Relaxed point defects in KBiO3 (R-3)

Each is one defect in a periodic cell, named by the atoms that it adds and removes. Nearby atoms may have rearranged, and its site needn't be the most stable one. Unless it was free, the lattice is the bulk crystal's, which may come from another functional.

O in place of one Bi atom (Bi11K12O37, charge +4, atomic moments summing to 0.9 μB), loosely relaxed in r2SCAN:
60
Lattice="-2.8467 -8.2176 6.0914 -8.54 1.6435 6.0914 -8.54 -1.6435 -6.0914" pbc="T T T"
O -10.102 -1.045 -3.404
O -7.666 -1.81 -3.308
O -9.9 -2.972 -2.239
O -9.788 -1.642 -2.192
O -6.82 -1.624 -2.135
O -12.579 -1.336 -1.919
O -9.796 -6.007 -1.705
K -5.478 -3.345 -0.454
K -11.684 -3.408 -0.367
K -14.165 -1.522 0.348
K -8.502 -1.75 0.396
K -2.757 -1.408 0.594
K -11.351 -6.742 0.659
O -8.175 -6.674 1.675
O -7.39 -3.69 1.742
O -10.109 -9.063 1.834
O -10.401 -4.59 1.811
O -4.554 -4.624 1.815
O -15.949 -4.474 1.811
O -5.124 -1.788 1.776
O -10.713 -1.668 1.834
O -7.523 0.301 1.765
O -12.977 0.377 1.81
O -13.775 -6.576 1.868
O -13.094 -3.408 1.889
O -16.01 -1.509 2.216
Bi -8.627 -4.977 2.88
Bi -5.802 -0.15 2.852
Bi -2.857 -4.895 3.013
Bi -14.211 -4.752 2.987
Bi -11.217 0.02 2.995
Bi -8.324 -8.218 3.09
Bi -14.738 -7.967 3.083
Bi -5.754 -3.395 3.094
Bi -17.095 -3.315 3.123
Bi -11.352 -3.222 3.157
O -9.226 -6.696 4.157
O -6.941 -4.786 4.165
O -6.298 -1.681 4.23
O -6.705 -8.573 4.32
O -14.966 -6.341 4.313
O -12.622 -4.527 4.315
O -9.661 -3.76 4.284
O -4.064 -3.739 4.317
O -15.435 -3.523 4.328
O -11.77 -1.541 4.342
O -9.597 0.401 4.324
O -3.204 -6.508 4.363
K -5.576 -6.486 5.52
K -8.599 -1.697 5.54
K -17.276 -6.501 5.571
K -11.379 -6.418 5.677
K -8.493 -4.897 6.482
K -14.333 -4.909 6.614
O -7.433 -7.019 7.71
O -10.156 -1.841 7.92
O -13.013 -6.76 7.967
O -10.681 -4.875 7.967
Bi -11.3 -6.514 9.214
O -9.481 -6.902 10.219

O in place of one Bi atom (Bi11K12O37, charge -2, atomic moments summing to 0.9 μB), loosely relaxed in r2SCAN:
60
Lattice="-2.8467 -8.2176 6.0914 -8.54 1.6435 6.0914 -8.54 -1.6435 -6.0914" pbc="T T T"
O -8.547 -3.045 -4.413
O -10.072 -1.294 -4.38
O -8.836 -1.783 -3.84
Bi -8.682 -4.827 -2.826
O -9.684 -6.473 -1.918
O -12.573 -1.267 -1.749
O -6.535 -1.362 -1.601
O -9.277 -3.498 -1.504
K -5.646 -3.381 -0.394
K -11.54 -3.255 -0.395
K -8.507 -1.602 0.118
K -2.833 -1.593 0.4
K -11.363 -6.679 0.492
K -14.563 -1.533 0.641
O -10.007 -8.541 1.691
O -13.724 -6.53 1.767
O -16.03 -4.231 1.76
O -13.099 -3.469 1.844
O -13.037 0.27 1.773
O -7.282 0.318 1.775
O -7.912 -6.657 1.861
O -10.34 -4.702 1.9
O -4.673 -4.707 1.881
O -7.405 -3.563 1.903
O -10.665 -1.771 1.858
O -4.993 -1.758 1.907
Bi -14.316 -4.83 2.918
Bi -11.312 -0.036 2.901
Bi -8.533 -5.006 3.001
Bi -2.861 -4.995 2.951
Bi -5.59 -0.032 2.993
Bi -8.542 -8.349 3.184
Bi -14.144 -8.15 3.214
Bi -11.378 -3.318 3.152
Bi -5.698 -3.318 3.182
O -6.581 -8.492 4.133
O -15.05 -6.43 4.089
O -3.441 -6.627 4.207
O -12.625 -4.631 4.249
O -9.601 0.219 4.191
O -8.971 -6.564 4.342
O -9.676 -3.745 4.337
O -3.948 -3.718 4.31
O -15.359 -3.581 4.269
O -11.901 -1.611 4.281
O -6.238 -1.601 4.314
O -6.887 -4.584 4.36
O -12.636 -8.278 4.465
K -5.669 -6.551 5.573
K -11.237 -6.487 5.578
K -8.608 -1.73 5.566
K -17.043 -6.616 5.65
K -14.241 -5.07 6.517
K -8.377 -4.933 6.704
O -12.934 -6.963 7.815
O -7.133 -7.03 7.879
O -10.757 -5.001 7.867
O -10.319 -1.922 7.945
Bi -11.313 -6.634 9.151
O -9.586 -6.913 10.325

K in place of one O atom (Bi12K13O35, charge +1), loosely relaxed in r2SCAN:
60
Lattice="-2.8467 -8.2176 6.0914 -8.54 1.6435 6.0914 -8.54 -1.6435 -6.0914" pbc="T T T"
O -10.628 -1.429 -4.327
Bi -8.796 -1.754 -3.463
O -8.924 -3.161 -1.88
O -9.739 -6.213 -1.771
O -12.477 -1.323 -1.713
K -11.391 -3.397 -0.52
K -5.69 -3.543 -0.383
K -2.774 -1.892 0.34
K -11.295 -6.53 0.522
K -8.728 -1.691 0.515
K -14.169 -1.55 0.597
O -10.378 -8.786 1.578
O -16.631 -1.827 1.669
O -13.633 -6.646 1.838
O -8.222 -6.555 1.764
O -4.597 -4.692 1.832
O -15.962 -4.64 1.84
O -10.322 -4.461 1.806
O -13.082 -3.617 1.776
O -7.366 -3.561 1.842
O -10.934 -1.618 1.756
O -5.035 -1.704 1.896
O -7.376 0.178 1.922
Bi -11.412 0.097 2.898
Bi -8.642 -8.217 2.993
Bi -2.833 -5.031 2.977
Bi -14.207 -4.926 2.962
Bi -8.622 -4.865 2.995
Bi -17.077 -3.352 3.114
Bi -5.67 -3.364 3.139
Bi -11.446 -3.184 3.1
Bi -14.278 -8.182 3.153
Bi -5.649 -0.078 3.168
O -12.36 -8.571 4.064
O -12.171 -1.498 4.146
O -6.725 -8.458 4.201
O -9.696 -3.476 4.244
O -9.715 0.212 4.219
O -3.314 -6.62 4.311
O -14.731 -6.511 4.326
O -9.197 -6.404 4.299
O -6.904 -4.632 4.274
O -12.608 -4.496 4.299
O -3.949 -3.77 4.288
O -15.354 -3.657 4.264
O -6.091 -1.713 4.409
O -6.828 1.155 4.405
K -17.121 -6.595 5.514
K -11.559 -6.459 5.577
K -5.548 -6.467 5.58
K -8.406 -1.643 5.563
K -8.444 -8.152 6.098
K -8.572 -4.784 6.522
K -14.413 -5.063 6.664
O -15.844 -7.638 7.716
O -12.948 -6.883 7.871
O -10.207 -2.063 7.909
O -10.706 -5.065 7.963
O -7.515 -6.787 8.091
Bi -11.343 -6.668 9.237

K in place of one O atom (Bi12K13O35, charge -1), loosely relaxed in r2SCAN:
60
Lattice="-2.8467 -8.2176 6.0914 -8.54 1.6435 6.0914 -8.54 -1.6435 -6.0914" pbc="T T T"
O -10.333 -1.296 -4.211
Bi -8.512 -1.678 -3.175
O -9.788 -6.392 -1.852
O -9.229 -3.413 -1.759
O -12.519 -1.292 -1.718
K -11.552 -3.387 -0.477
K -5.691 -3.585 -0.362
K -2.545 -1.707 0.412
K -11.269 -6.568 0.502
K -8.805 -1.71 0.459
K -14.306 -1.446 0.612
O -10.158 -8.706 1.424
O -8.153 -6.433 1.728
O -16.755 -1.86 1.714
O -10.395 -4.462 1.845
O -13.173 -3.512 1.827
O -10.955 -1.629 1.789
O -7.3 0.156 1.835
O -13.609 -6.564 1.857
O -4.702 -4.788 1.854
O -16.054 -4.66 1.855
O -7.411 -3.489 1.879
O -4.979 -1.756 1.866
Bi -8.612 -8.168 2.842
Bi -2.884 -5.103 2.937
Bi -11.379 0.104 2.925
Bi -14.294 -4.89 2.964
Bi -8.659 -4.827 3.013
Bi -5.684 -3.376 3.139
Bi -17.208 -3.343 3.126
Bi -11.502 -3.164 3.138
Bi -5.581 -0.078 3.098
Bi -14.175 -8.176 3.19
O -9.594 0.077 4.143
O -6.524 -8.405 4.224
O -3.397 -6.708 4.233
O -12.175 -1.462 4.2
O -12.506 -8.462 4.346
O -14.811 -6.483 4.277
O -9.239 -6.345 4.291
O -6.94 -4.585 4.309
O -12.674 -4.459 4.32
O -3.978 -3.825 4.281
O -15.428 -3.645 4.26
O -9.736 -3.445 4.266
O -6.076 -1.691 4.365
K -17.095 -6.616 5.465
K -11.533 -6.384 5.578
K -8.358 -1.712 5.616
K -5.516 -6.398 5.652
K -8.405 -8.223 5.976
K -8.559 -4.852 6.542
K -14.408 -5.151 6.618
O -15.738 -7.604 7.663
O -12.9 -6.951 7.829
O -10.715 -5.122 7.916
O -10.32 -2.145 7.853
O -7.371 -6.869 7.992
Bi -11.307 -6.731 9.183
O -9.624 -7.05 10.404

K in place of one O atom (Bi12K13O35, charge +2, atomic moments summing to 0.8 μB), loosely relaxed in r2SCAN:
60
Lattice="-2.8467 -8.2176 6.0914 -8.54 1.6435 6.0914 -8.54 -1.6435 -6.0914" pbc="T T T"
O -10.569 -1.402 -4.34
Bi -8.803 -1.784 -3.365
O -9.75 -6.234 -1.759
O -8.935 -3.21 -1.821
O -12.491 -1.318 -1.723
K -11.415 -3.407 -0.52
K -5.712 -3.546 -0.375
K -2.787 -1.889 0.379
K -11.285 -6.58 0.543
K -8.763 -1.672 0.501
K -14.182 -1.571 0.6
O -8.098 -6.403 1.641
O -16.626 -1.809 1.711
O -10.24 -8.773 1.849
O -13.639 -6.66 1.819
O -4.6 -4.669 1.84
O -15.98 -4.643 1.829
O -10.33 -4.462 1.793
O -13.085 -3.632 1.772
O -10.947 -1.651 1.759
O -7.363 -3.45 1.854
O -5.024 -1.689 1.909
O -7.404 0.18 1.936
Bi -8.463 -8.042 2.854
Bi -14.223 -4.945 2.939
Bi -8.608 -4.776 2.94
Bi -11.387 0.049 2.903
Bi -2.842 -5.03 2.991
Bi -14.291 -8.192 3.134
Bi -17.083 -3.375 3.132
Bi -11.47 -3.211 3.108
Bi -5.659 -3.345 3.152
Bi -5.665 -0.077 3.168
O -12.399 -8.591 4.113
O -6.801 -8.484 4.184
O -9.208 -6.467 4.168
O -6.926 -4.655 4.239
O -12.174 -1.505 4.154
O -3.319 -6.624 4.328
O -14.729 -6.522 4.307
O -12.618 -4.522 4.29
O -3.969 -3.796 4.32
O -15.346 -3.674 4.254
O -9.715 -3.514 4.259
O -9.752 0.244 4.255
O -6.107 -1.711 4.419
O -6.845 1.148 4.418
K -17.088 -6.604 5.453
K -11.549 -6.476 5.569
K -5.563 -6.468 5.581
K -8.431 -1.634 5.582
K -8.533 -8.192 6.077
K -8.583 -4.797 6.521
K -14.289 -5.037 6.577
O -15.804 -7.636 7.676
O -12.967 -6.897 7.889
O -10.214 -2.056 7.93
O -10.736 -5.064 7.963
O -7.519 -6.817 8.058
Bi -11.35 -6.66 9.25

K in place of one Bi atom (Bi11K13O36, charge -4), relaxed in r2SCAN:
60
Lattice="-2.8467 -8.2176 6.0914 -8.54 1.6435 6.0914 -8.54 -1.6435 -6.0914" pbc="T T T"
O -10.846 -1.369 -4.334
K -8.532 -1.63 -3.264
O -12.817 -1.286 -1.733
O -8.905 -3.679 -1.509
O -6.718 -0.923 -1.469
O -10.06 -0.536 -1.452
K -5.863 -3.187 -0.581
K -11.231 -3.07 -0.618
K -8.548 -1.697 0.325
K -11.368 -6.451 0.378
K -2.882 -1.768 0.441
K -14.198 -1.74 0.499
O -9.942 -8.025 1.741
O -12.965 -3.712 1.746
O -16.366 -2.087 1.692
O -10.146 -4.571 1.768
O -4.583 -4.455 1.775
O -7.311 -3.468 1.818
O -10.803 -1.709 1.802
O -5.125 -1.543 1.82
O -7.593 0.322 1.845
O -13.51 -6.717 1.879
O -15.954 -4.862 1.898
O -13.221 0.245 1.894
O -7.532 -6.521 2.026
Bi -14.155 -5.053 2.942
Bi -2.845 -4.925 2.923
Bi -8.405 -4.871 2.953
Bi -11.468 -0.053 2.955
Bi -5.817 0.126 2.971
Bi -16.97 -3.358 3.137
Bi -11.329 -3.347 3.068
Bi -5.637 -3.154 3.109
Bi -14.27 -8.316 3.216
Bi -8.55 -8.126 3.199
O -18.207 -4.891 4.141
O -3.647 -6.482 4.194
O -12.373 -4.775 4.196
O -15.107 -3.696 4.221
O -9.559 -3.513 4.188
O -3.845 -3.488 4.203
O -12.038 -1.7 4.228
O -6.361 -1.531 4.235
O -9.764 0.216 4.24
O -6.697 -8.536 4.254
O -14.774 -6.538 4.305
O -8.981 -6.328 4.338
O -6.776 -4.444 4.313
K -11.326 -6.887 5.461
K -8.528 -1.654 5.64
K -16.978 -6.655 5.672
K -5.907 -6.513 5.737
K -14.018 -4.886 6.482
K -8.772 -4.82 6.546
O -11.034 -5.015 7.823
O -13.167 -6.926 7.881
O -10.185 -2.057 7.853
O -7.64 -6.568 8.102
Bi -11.551 -6.563 9.205
O -9.848 -6.853 10.393

K in place of one Bi atom (Bi11K13O36, charge -3, atomic moments summing to 0.8 μB), loosely relaxed in r2SCAN:
60
Lattice="-2.8467 -8.2176 6.0914 -8.54 1.6435 6.0914 -8.54 -1.6435 -6.0914" pbc="T T T"
K -8.546 -1.719 -3.341
O -9.694 -6.548 -1.893
O -12.76 -1.301 -1.778
O -9.995 -0.512 -1.555
O -8.88 -3.637 -1.516
O -6.79 -0.911 -1.499
K -5.906 -3.188 -0.616
K -11.228 -3.106 -0.607
K -11.385 -6.459 0.386
K -2.945 -1.805 0.43
K -8.559 -1.681 0.365
K -14.112 -1.72 0.468
O -9.986 -8.064 1.748
O -2.291 0.263 1.7
O -13.551 -6.699 1.837
O -10.158 -4.558 1.766
O -4.556 -4.424 1.758
O -12.982 -3.708 1.768
O -7.303 -3.478 1.801
O -16.212 -2.175 1.777
O -10.834 -1.691 1.79
O -5.157 -1.532 1.807
O -15.964 -4.844 1.939
O -13.224 0.271 1.892
O -7.602 0.329 1.862
O -7.577 -6.529 1.995
Bi -8.41 -4.861 2.941
Bi -2.851 -4.917 2.93
Bi -14.135 -5.054 2.966
Bi -11.478 -0.039 2.966
Bi -5.824 0.123 2.975
Bi -14.292 -8.316 3.118
Bi -11.327 -3.329 3.072
Bi -5.639 -3.148 3.101
Bi -8.568 -8.114 3.185
Bi -16.982 -3.423 3.237
O -3.65 -6.473 4.194
O -12.368 -4.768 4.204
O -9.548 -3.486 4.178
O -3.85 -3.488 4.202
O -12.05 -1.693 4.226
O -6.344 -1.528 4.248
O -6.756 -8.556 4.274
O -14.724 -6.593 4.303
O -8.986 -6.321 4.327
O -6.776 -4.446 4.293
O -15.14 -3.781 4.303
O -9.785 0.247 4.264
K -11.303 -6.862 5.481
K -8.526 -1.613 5.649
K -16.95 -6.642 5.687
K -5.907 -6.523 5.686
K -14.001 -4.879 6.519
K -8.752 -4.8 6.525
O -11.004 -4.998 7.842
O -13.161 -6.921 7.896
O -10.149 -2.007 7.922
O -7.659 -6.571 8.081
Bi -11.543 -6.553 9.222
O -9.835 -6.86 10.414

Bi in place of one O atom (Bi13K12O35, charge +1), loosely relaxed in r2SCAN:
60
Lattice="-2.8467 -8.2176 6.0914 -8.54 1.6435 6.0914 -8.54 -1.6435 -6.0914" pbc="T T T"
O -10.28 -1.194 -4.278
Bi -8.508 -1.737 -3.22
O -12.505 -1.234 -2.021
O -9.817 -6.345 -1.865
O -9.293 -3.349 -1.861
K -11.604 -3.312 -0.51
K -5.672 -3.651 -0.35
K -8.771 -1.776 0.416
K -11.243 -6.575 0.455
K -2.495 -1.687 0.502
K -14.381 -1.476 0.503
O -10.105 -8.818 1.245
O -16.819 -1.863 1.643
O -5.084 -1.783 1.705
O -7.355 0.208 1.692
O -13.626 -6.498 1.813
O -8.198 -6.456 1.797
O -16.02 -4.573 1.807
O -13.139 -3.453 1.846
O -4.751 -4.821 1.87
O -7.479 -3.544 1.929
O -10.823 -1.664 1.915
O -10.416 -4.618 1.994
Bi -8.696 -8.296 2.676
Bi -2.915 -5.084 2.927
Bi -5.622 -0.099 2.908
Bi -14.309 -4.814 2.952
Bi -11.354 0.05 3.042
Bi -8.645 -4.884 3.126
Bi -5.716 -3.38 3.108
Bi -17.246 -3.336 3.084
Bi -14.027 -8.092 3.161
Bi -11.483 -3.204 3.187
O -3.347 -6.689 4.249
O -14.8 -6.467 4.229
O -4.002 -3.777 4.25
O -9.584 0.147 4.219
O -12.4 -8.449 4.314
O -15.499 -3.633 4.257
O -6.06 -1.639 4.269
O -12.125 -1.481 4.286
O -6.95 -4.553 4.369
O -12.737 -4.422 4.358
O -9.784 -3.613 4.401
O -6.607 -8.46 4.523
O -9.051 -6.483 4.615
K -17.09 -6.593 5.332
K -11.56 -6.345 5.616
K -5.439 -6.307 5.641
K -8.36 -1.76 5.551
Bi -8.364 -8.188 5.767
K -14.455 -5.142 6.609
K -8.577 -4.778 6.648
O -7.457 -7.171 7.434
O -15.706 -7.706 7.744
O -10.324 -2.183 7.815
O -13.023 -6.902 7.927
O -10.791 -5.099 7.879
Bi -11.327 -6.69 9.156
O -9.553 -7.008 10.235

Bi in place of one O atom (Bi13K12O35, charge +3), loosely relaxed in r2SCAN:
60
Lattice="-2.8467 -8.2176 6.0914 -8.54 1.6435 6.0914 -8.54 -1.6435 -6.0914" pbc="T T T"
O -10.644 -1.331 -4.285
Bi -8.798 -1.694 -3.027
O -9.728 -6.462 -1.927
O -12.634 -1.227 -1.862
O -9.143 -3.439 -1.665
O -6.9 -1.028 -1.531
K -5.853 -3.443 -0.606
K -11.584 -3.325 -0.488
K -11.296 -6.569 0.38
K -8.732 -1.9 0.531
K -2.807 -1.893 0.491
K -14.374 -1.64 0.616
O -4.524 -4.471 1.634
O -13.754 -6.564 1.668
O -5.236 -1.502 1.685
O -7.472 0.242 1.735
O -10.291 -8.646 1.772
O -8.066 -6.548 1.795
O -10.3 -4.57 1.848
O -15.895 -4.469 1.797
O -7.326 -3.619 1.769
O -13.048 -3.55 1.819
O -10.905 -1.648 1.814
O -13.182 0.364 1.812
O -16.645 -1.661 1.946
Bi -2.822 -4.986 2.817
Bi -8.685 -8.184 2.922
Bi -14.52 -8.131 2.85
Bi -14.191 -4.892 2.935
Bi -8.557 -4.862 2.976
Bi -5.659 -3.352 3.03
Bi -11.481 -0.004 2.973
Bi -11.394 -3.242 3.129
Bi -5.839 -0.036 3.133
Bi -17.098 -3.367 3.185
O -3.48 -6.533 4.108
O -3.905 -3.654 4.124
O -6.84 -4.679 4.199
O -9.586 -3.47 4.216
O -7.044 -8.516 4.327
O -14.5 -6.636 4.276
O -9.165 -6.551 4.328
O -12.546 -4.577 4.268
O -6.208 -1.726 4.28
O -12.07 -1.568 4.266
O -9.849 0.39 4.259
O -15.392 -3.868 4.351
K -16.968 -6.663 5.479
K -11.765 -6.68 5.48
K -5.546 -6.519 5.506
K -8.497 -1.452 5.609
Bi -8.602 -8.115 6.029
K -8.663 -4.543 6.506
K -14.289 -4.877 6.611
O -10.921 -5.081 7.735
O -13.187 -6.928 7.841
O -10.096 -2.108 7.806
O -7.785 -6.699 7.939
Bi -11.514 -6.585 9.097
O -9.874 -7.024 10.397

Bi in place of one O atom (Bi13K12O35, charge +7), loosely relaxed in r2SCAN:
60
Lattice="-2.8467 -8.2176 6.0914 -8.54 1.6435 6.0914 -8.54 -1.6435 -6.0914" pbc="T T T"
O -10.63 -1.37 -4.345
Bi -8.882 -1.834 -3.339
O -9.697 -6.321 -1.856
O -9.006 -3.272 -1.851
O -12.531 -1.141 -1.734
O -4.838 -0.908 -1.21
K -5.627 -3.529 -0.558
K -11.42 -3.35 -0.543
K -8.716 -1.69 0.299
K -2.748 -1.973 0.384
K -11.274 -6.618 0.457
K -14.189 -1.575 0.755
O -4.504 -4.536 1.697
O -15.861 -4.434 1.687
O -12.988 -3.677 1.699
O -7.234 -3.34 1.745
O -10.798 -1.816 1.684
O -16.647 -1.727 1.676
O -7.273 0.194 1.748
O -13.636 -6.626 1.76
O -10.257 -4.604 1.769
O -5.037 -1.388 1.768
O -8.045 -6.494 2.05
O -10.16 -8.753 2.155
Bi -8.498 -4.58 2.816
Bi -11.208 -0.17 2.796
Bi -2.763 -4.962 2.881
Bi -14.226 -4.897 2.875
Bi -14.208 -8.107 3.102
Bi -17.045 -3.383 3.098
Bi -5.572 -3.377 3.08
Bi -11.44 -3.34 3.066
Bi -8.53 -8.109 3.176
Bi -5.69 -0.029 3.341
O -12.403 -8.603 4.102
O -6.882 -4.675 4.129
O -12.001 -1.565 4.112
O -14.806 -6.491 4.22
O -3.443 -6.493 4.189
O -15.35 -3.704 4.242
O -3.866 -3.666 4.188
O -9.654 -3.546 4.206
O -12.651 -4.507 4.271
O -6.095 -1.764 4.344
O -9.868 0.468 4.271
O -7.012 1.165 4.367
O -9.151 -6.89 4.853
K -11.68 -6.455 5.53
K -8.456 -1.506 5.517
K -17.069 -6.619 5.561
K -5.538 -6.402 5.587
Bi -8.505 -8.064 6.49
K -8.609 -4.541 6.482
K -14.342 -4.971 6.59
O -12.949 -7.028 7.761
O -10.078 -2.116 7.801
O -7.609 -6.815 7.884
O -10.77 -5.078 7.854
O -15.823 -7.613 8.098
Bi -11.462 -6.506 9.187

Bi in place of one O atom (Bi13K12O35, charge +4, atomic moments summing to 0.8 μB), loosely relaxed in r2SCAN:
60
Lattice="-2.8467 -8.2176 6.0914 -8.54 1.6435 6.0914 -8.54 -1.6435 -6.0914" pbc="T T T"
O -10.491 -1.331 -4.077
Bi -8.602 -1.788 -3.125
O -9.75 -6.393 -1.886
O -12.672 -1.206 -1.871
O -9.137 -3.367 -1.751
O -6.999 -1.06 -1.633
K -5.807 -3.443 -0.584
K -11.565 -3.314 -0.528
K -11.328 -6.518 0.389
K -8.771 -1.906 0.542
K -2.794 -1.845 0.526
K -14.246 -1.646 0.546
O -4.527 -4.492 1.639
O -13.748 -6.595 1.685
O -5.259 -1.516 1.665
O -7.501 0.245 1.745
O -10.311 -8.602 1.759
O -8.112 -6.528 1.767
O -15.916 -4.595 1.82
O -10.297 -4.521 1.822
O -13.04 -3.583 1.795
O -7.333 -3.611 1.763
O -10.948 -1.617 1.808
O -13.201 0.387 1.84
O -16.5 -1.769 1.88
Bi -2.831 -4.979 2.832
Bi -14.536 -8.118 2.879
Bi -8.672 -8.14 2.931
Bi -14.183 -4.893 2.937
Bi -8.574 -4.842 2.965
Bi -5.669 -3.378 3.029
Bi -11.488 0.01 3.004
Bi -11.405 -3.223 3.121
Bi -5.86 -0.064 3.12
Bi -17.08 -3.413 3.153
O -3.914 -3.64 4.121
O -3.46 -6.511 4.151
O -6.851 -4.711 4.182
O -9.606 -3.476 4.217
O -14.532 -6.61 4.29
O -9.188 -6.554 4.325
O -12.561 -4.548 4.274
O -15.384 -3.814 4.329
O -6.206 -1.744 4.275
O -12.051 -1.559 4.289
O -9.858 0.412 4.297
O -7.095 -8.539 4.383
K -17.008 -6.641 5.483
K -11.781 -6.613 5.537
K -5.556 -6.535 5.523
K -8.492 -1.483 5.594
Bi -8.685 -8.148 6.056
K -8.67 -4.595 6.475
K -14.332 -4.87 6.602
O -7.706 -6.843 7.81
O -10.896 -5.077 7.776
O -10.097 -2.102 7.81
O -13.215 -6.883 7.89
Bi -11.527 -6.565 9.134
O -9.851 -7.011 10.379

Bi in place of one O atom (Bi13K12O35, charge +6, atomic moments summing to 0.9 μB), loosely relaxed in r2SCAN:
60
Lattice="-2.8467 -8.2176 6.0914 -8.54 1.6435 6.0914 -8.54 -1.6435 -6.0914" pbc="T T T"
O -10.275 -1.267 -3.915
Bi -8.426 -1.869 -3.182
O -12.62 -1.245 -1.96
O -9.83 -6.281 -1.808
O -9.113 -3.252 -1.814
O -7.016 -1.105 -1.673
K -5.762 -3.488 -0.556
K -11.534 -3.371 -0.542
K -11.368 -6.543 0.433
K -8.81 -1.851 0.526
K -2.701 -1.732 0.531
K -14.135 -1.604 0.492
O -5.265 -1.519 1.554
O -7.416 0.303 1.612
O -13.78 -6.598 1.673
O -4.572 -4.542 1.661
O -10.298 -8.626 1.8
O -8.189 -6.497 1.8
O -10.368 -4.534 1.839
O -13.092 -3.604 1.787
O -7.391 -3.571 1.767
O -16.401 -1.844 1.839
O -10.993 -1.649 1.796
O -15.995 -4.688 1.871
O -13.153 0.447 1.876
Bi -14.499 -8.109 2.873
Bi -2.862 -4.947 2.862
Bi -8.629 -8.119 2.969
Bi -14.234 -4.889 2.951
Bi -8.639 -4.786 2.96
Bi -5.718 -3.425 3.024
Bi -11.426 -0.019 3.001
Bi -11.477 -3.229 3.133
Bi -5.823 -0.079 3.053
Bi -17.109 -3.435 3.162
O -3.433 -6.507 4.186
O -6.934 -4.706 4.182
O -4 -3.67 4.154
O -6.214 -1.735 4.197
O -14.562 -6.62 4.287
O -12.654 -4.499 4.311
O -15.437 -3.797 4.344
O -9.699 -3.522 4.26
O -12.036 -1.529 4.305
O -9.782 0.38 4.276
O -9.181 -6.628 4.432
O -7.112 -8.548 4.484
K -17.062 -6.587 5.464
K -5.57 -6.461 5.501
K -11.771 -6.527 5.554
K -8.468 -1.568 5.599
Bi -8.679 -8.19 6.064
K -8.676 -4.659 6.469
K -14.393 -4.918 6.612
O -7.594 -6.969 7.671
O -10.885 -5.032 7.804
O -10.139 -2.045 7.848
O -13.179 -6.898 7.888
Bi -11.512 -6.523 9.139
O -9.783 -6.988 10.282

Bi in place of one K atom (Bi13K11O36, charge +4), loosely relaxed in r2SCAN:
60
Lattice="-2.8467 -8.2176 6.0914 -8.54 1.6435 6.0914 -8.54 -1.6435 -6.0914" pbc="T T T"
O -10.233 -1.272 -3.939
O -8.007 -3.234 -3.751
Bi -8.618 -1.576 -2.639
O -12.687 -1.291 -1.779
O -9.712 -6.331 -1.748
O -8.989 -3.075 -1.102
O -7.162 -1.108 -1.065
K -5.444 -3.246 -0.606
K -11.58 -3.319 -0.523
K -11.349 -6.796 0.517
K -14.47 -1.67 0.55
K -2.644 -1.502 0.527
Bi -8.473 -1.71 0.58
O -7.499 -3.285 1.648
O -7.936 -6.643 1.721
O -10.261 -4.659 1.654
O -4.531 -4.549 1.707
O -13.021 -3.545 1.75
O -10.353 -1.708 1.66
O -5.03 -1.677 1.692
O -7.639 -0.046 1.74
O -15.943 -4.48 1.82
O -13.123 0.307 1.818
O -13.637 -6.656 1.878
O -10.177 -8.618 2.27
Bi -8.521 -4.929 2.792
Bi -11.306 -0.003 2.832
Bi -14.2 -4.917 2.921
Bi -2.82 -4.95 2.935
Bi -5.658 -0.047 2.864
Bi -11.329 -3.415 2.994
Bi -5.565 -3.245 3.009
Bi -8.371 -8.135 3.162
Bi -14.313 -8.168 3.261
Bi -17.033 -3.392 3.275
O -6.792 -4.649 3.926
O -11.853 -1.656 3.967
O -9.587 -3.677 4.127
O -8.957 -6.465 4.243
O -3.441 -6.548 4.208
O -12.506 -4.659 4.183
O -3.927 -3.683 4.225
O -6.245 -1.63 4.162
O -9.707 0.303 4.184
O -6.711 -8.656 4.278
O -14.896 -6.441 4.265
O -15.243 -3.61 4.306
O -12.666 -8.577 4.702
K -8.564 -1.7 5.529
K -17.089 -6.718 5.614
K -11.244 -6.489 5.557
K -5.72 -6.482 5.593
K -14.183 -4.91 6.465
K -8.449 -4.863 6.534
O -13.055 -6.863 7.785
O -7.356 -6.889 7.884
O -10.765 -5 7.85
O -10.149 -1.902 8.012
Bi -11.445 -6.55 9.13
O -9.667 -6.942 10.109

Bi in place of one K atom (Bi13K11O36, charge +2), loosely relaxed in r2SCAN:
60
Lattice="-2.8467 -8.2176 6.0914 -8.54 1.6435 6.0914 -8.54 -1.6435 -6.0914" pbc="T T T"
O -10.266 -1.278 -4.108
Bi -8.542 -1.636 -2.935
O -9.696 -6.324 -1.816
O -12.604 -1.316 -1.786
O -9.004 -3.252 -1.587
O -6.898 -1.246 -1.585
K -11.45 -3.302 -0.509
K -5.533 -3.307 -0.543
K -11.363 -6.649 0.465
K -14.338 -1.665 0.486
K -2.739 -1.576 0.498
Bi -8.503 -1.658 0.723
O -10.24 -4.605 1.745
O -5.094 -1.672 1.746
O -7.931 -6.653 1.829
O -4.587 -4.569 1.768
O -15.94 -4.508 1.824
O -12.998 -3.551 1.79
O -7.496 -3.34 1.783
O -10.457 -1.685 1.794
O -7.569 0.063 1.802
O -13.615 -6.623 1.876
O -13.144 0.284 1.865
O -10.203 -8.544 1.98
O -16.541 -1.645 1.966
Bi -8.523 -4.963 2.917
Bi -2.821 -4.937 2.935
Bi -11.355 0.016 2.926
Bi -5.654 -0.011 2.927
Bi -14.209 -4.907 2.953
Bi -11.329 -3.344 3.075
Bi -5.624 -3.254 3.074
Bi -14.234 -8.19 3.224
Bi -8.514 -8.229 3.22
Bi -17.057 -3.29 3.216
O -6.805 -4.639 4.099
O -11.885 -1.625 4.126
O -3.459 -6.529 4.215
O -12.523 -4.618 4.24
O -9.593 -3.658 4.222
O -3.911 -3.627 4.225
O -6.246 -1.601 4.224
O -9.698 0.312 4.238
O -6.736 -8.585 4.286
O -14.815 -6.489 4.296
O -9.043 -6.502 4.301
O -15.279 -3.627 4.295
O -12.536 -8.643 4.511
K -11.336 -6.508 5.575
K -5.702 -6.533 5.645
K -8.542 -1.65 5.619
K -17.076 -6.635 5.653
K -14.218 -4.942 6.526
K -8.48 -4.866 6.563
O -13.041 -6.909 7.833
O -7.36 -6.861 7.924
O -10.793 -5.009 7.866
O -10.178 -1.933 7.943
Bi -11.421 -6.558 9.177
O -9.641 -6.901 10.21
